Relaxed structures: P63/mmc Nb4AlC3(0001) on P4/nmm Bi2OS2(001)

9 cells of Nb4AlC3(0001) on 5 of Bi2OS2(001), with [1-100] along [110]; the film is strained by +2.9% and −1.0% in the plane and −0.6% along its normal. The learned potential PET-MAD placed the film on the substrate, for up to three pairs of terminations. DFT then relaxed up to 6 Å on each side of the interface, with the rest of the substrate held and the rest of the film rigid, and the same atoms of each slab alone.

The interface (9 Al, 40 Bi, 27 C, 36 Nb, 20 O and 40 S atoms), relaxed in r2SCAN+rVV10:
172
Lattice="3.9508 3.9508 0 -11.8525 7.9017 0 0 0 51.2" pbc="T T F"
S 0.004 1.98 6.881
S -7.898 5.93 6.881
S -3.947 5.93 6.881
S 0.004 5.93 6.881
S -7.898 9.881 6.881
Bi -1.984 3.952 7.225
Bi 1.967 3.952 7.225
Bi -9.885 7.903 7.225
Bi -5.935 7.903 7.225
Bi -1.984 7.903 7.225
S -5.926 3.952 9.71
S -1.975 3.952 9.71
S 1.976 3.952 9.71
S -9.876 7.903 9.71
S -5.926 7.903 9.71
Bi 0 1.975 11.045
Bi -7.902 5.926 11.045
Bi -3.951 5.926 11.045
Bi 0 5.926 11.045
Bi -7.902 9.877 11.045
O 0 0 12.3
O -1.975 1.975 12.3
O 1.975 1.975 12.3
O -3.951 3.951 12.3
O 0 3.951 12.3
O -5.926 5.926 12.3
O -1.975 5.926 12.3
O -7.902 7.902 12.3
O -3.951 7.902 12.3
O -5.926 9.877 12.3
Bi -5.926 3.951 13.555
Bi -1.975 3.951 13.555
Bi 1.975 3.951 13.555
Bi -9.877 7.902 13.555
Bi -5.926 7.902 13.555
S 0 1.975 14.906
S -7.902 5.926 14.906
S -3.951 5.926 14.906
S 0 5.926 14.906
S -7.902 9.877 14.906
Bi 0 1.975 17.41
Bi -7.902 5.926 17.41
Bi -3.951 5.926 17.41
Bi 0 5.926 17.41
Bi -7.902 9.877 17.41
S -5.926 3.951 17.771
S -1.975 3.951 17.771
S 1.975 3.951 17.771
S -9.877 7.902 17.771
S -5.926 7.902 17.771
S 0 1.975 20.748
S -7.902 5.926 20.748
S -3.951 5.926 20.748
S 0 5.926 20.748
S -7.902 9.877 20.748
Bi -5.926 3.951 21.11
Bi -1.975 3.951 21.11
Bi 1.975 3.951 21.11
Bi -9.877 7.902 21.11
Bi -5.926 7.902 21.11
S -5.926 3.951 23.613
S -1.975 3.951 23.613
S 1.975 3.951 23.613
S -9.877 7.902 23.613
S -5.926 7.902 23.613
Bi 0 1.975 24.965
Bi -7.902 5.926 24.965
Bi -3.951 5.926 24.965
Bi 0 5.926 24.965
Bi -7.902 9.877 24.965
O 0 0 26.22
O -1.975 1.975 26.22
O 1.975 1.975 26.22
O -3.951 3.951 26.22
O 0 3.951 26.22
O -5.926 5.926 26.22
O -1.975 5.926 26.22
O -7.902 7.902 26.22
O -3.951 7.902 26.22
O -5.926 9.877 26.22
Bi -5.926 3.951 27.475
Bi -1.975 3.951 27.475
Bi 1.975 3.951 27.475
Bi -9.877 7.902 27.475
Bi -5.926 7.902 27.475
S -0.104 5.783 28.785
S -4.106 5.856 29.026
S -7.774 6.027 29.008
S -7.787 9.996 28.991
S -0.144 1.793 29.233
Bi -2.453 2.228 30.699
Bi -5.906 6.545 30.747
Bi -10.995 7.721 30.814
Bi 2.04 3.325 31.934
Bi -2.662 7.827 32.174
S -0.833 2.607 33.024
S -3.239 4.87 32.96
S -0.11 5.741 32.999
S -8.426 6.259 32.964
S -7.501 9.256 32.969
Nb -2.736 3.07 34.639
Nb -0.51 0.915 34.741
Nb 0.364 3.964 34.692
Nb -4.901 5.279 34.721
Nb -1.886 6.155 34.681
Nb -7.139 7.489 34.703
Nb -4.02 8.424 34.736
Nb -9.249 9.717 34.718
Nb -6.231 10.54 34.699
C -5.342 7.066 35.831
C -10.581 8.387 35.836
C -0.964 2.648 35.927
C 2.133 3.548 35.885
C -3.177 4.835 35.924
C -0.109 5.714 35.921
C -8.427 6.191 35.939
C -2.279 7.942 35.888
C -7.554 9.242 35.938
Nb 0.83 2.224 37.172
Nb -4.485 3.551 37.172
Nb -1.417 4.406 37.18
Nb 1.688 5.29 37.176
Nb -6.635 5.763 37.181
Nb -3.605 6.637 37.161
Nb -8.867 7.941 37.182
Nb -5.777 8.795 37.18
Nb -7.954 11.034 37.181
C -0.507 0.925 38.512
C -2.711 3.11 38.507
C 0.366 3.987 38.506
C -4.897 5.305 38.512
C -1.834 6.181 38.506
C -7.095 7.503 38.515
C -4.012 8.385 38.515
C -9.28 9.713 38.516
C -6.214 10.575 38.516
Nb -0.94 2.683 39.831
Nb 2.133 3.561 39.831
Nb -3.135 4.878 39.831
Nb -0.062 5.756 39.831
Nb -8.403 6.195 39.831
Nb -5.33 7.073 39.831
Nb -2.257 7.951 39.831
Nb -10.598 8.389 39.831
Nb -7.525 9.268 39.831
C 0.819 2.248 41.126
C -4.449 3.565 41.126
C -1.376 4.443 41.126
C 1.697 5.321 41.126
C -6.644 5.76 41.126
C -3.571 6.638 41.126
C -8.838 7.955 41.126
C -5.766 8.833 41.126
C -7.961 11.028 41.126
Nb -0.492 0.939 42.29
Nb -2.687 3.134 42.29
Nb 0.386 4.012 42.29
Nb -4.881 5.329 42.29
Nb -1.809 6.207 42.29
Nb -7.076 7.524 42.29
Nb -4.004 8.402 42.29
Nb -9.271 9.719 42.29
Nb -6.198 10.597 42.29
Al -0.913 2.705 44.487
Al 2.16 3.583 44.487
Al -3.107 4.9 44.487
Al -0.035 5.778 44.487
Al -8.375 6.217 44.487
Al -5.302 7.095 44.487
Al -2.23 7.973 44.487
Al -10.57 8.412 44.487
Al -7.497 9.29 44.487

The strained slab of P63/mmc Nb4AlC3(0001) alone (9 Al, 27 C and 36 Nb atoms), relaxed in r2SCAN+rVV10:
72
Lattice="3.9508 3.9508 0 -11.8525 7.9017 0 0 0 23.04" pbc="T T F"
Nb -0.67 0.643 6.655
Nb -2.865 2.838 6.655
Nb 0.208 3.716 6.655
Nb -5.059 5.033 6.655
Nb -1.987 5.91 6.655
Nb -7.254 7.227 6.655
Nb -4.181 8.105 6.655
Nb -9.449 9.422 6.655
Nb -6.376 10.3 6.655
C -1.102 2.404 7.767
C 1.971 3.282 7.767
C -3.297 4.599 7.767
C -0.224 5.477 7.767
C -8.564 5.916 7.767
C -5.491 6.794 7.767
C -2.419 7.672 7.767
C -10.759 8.111 7.767
C -7.686 8.989 7.767
Nb 0.656 1.967 9.088
Nb -4.612 3.284 9.088
Nb -1.539 4.162 9.088
Nb 1.534 5.04 9.088
Nb -6.807 5.479 9.088
Nb -3.734 6.357 9.088
Nb -9.001 7.674 9.088
Nb -5.929 8.552 9.088
Nb -8.124 10.747 9.088
C -0.649 0.661 10.422
C -2.844 2.856 10.422
C 0.229 3.734 10.422
C -5.039 5.051 10.422
C -1.966 5.929 10.422
C -7.234 7.246 10.422
C -4.161 8.124 10.422
C -9.429 9.441 10.422
C -6.356 10.319 10.422
Nb -1.077 2.427 11.735
Nb 1.995 3.305 11.735
Nb -3.272 4.622 11.735
Nb -0.2 5.5 11.735
Nb -8.54 5.939 11.735
Nb -5.467 6.817 11.735
Nb -2.394 7.695 11.735
Nb -10.735 8.134 11.735
Nb -7.662 9.012 11.735
C 0.682 1.992 13.03
C -4.586 3.309 13.03
C -1.513 4.187 13.03
C 1.56 5.065 13.03
C -6.781 5.504 13.03
C -3.708 6.382 13.03
C -8.976 7.699 13.03
C -5.903 8.577 13.03
C -8.098 10.772 13.03
Nb -0.629 0.683 14.195
Nb -2.824 2.878 14.195
Nb 0.249 3.756 14.195
Nb -5.019 5.073 14.195
Nb -1.946 5.951 14.195
Nb -7.214 7.268 14.195
Nb -4.141 8.146 14.195
Nb -9.408 9.463 14.195
Nb -6.336 10.341 14.195
Al -1.05 2.449 16.391
Al 2.023 3.327 16.391
Al -3.245 4.644 16.391
Al -0.172 5.522 16.391
Al -8.512 5.961 16.391
Al -5.44 6.839 16.391
Al -2.367 7.717 16.391
Al -10.707 8.156 16.391
Al -7.634 9.034 16.391
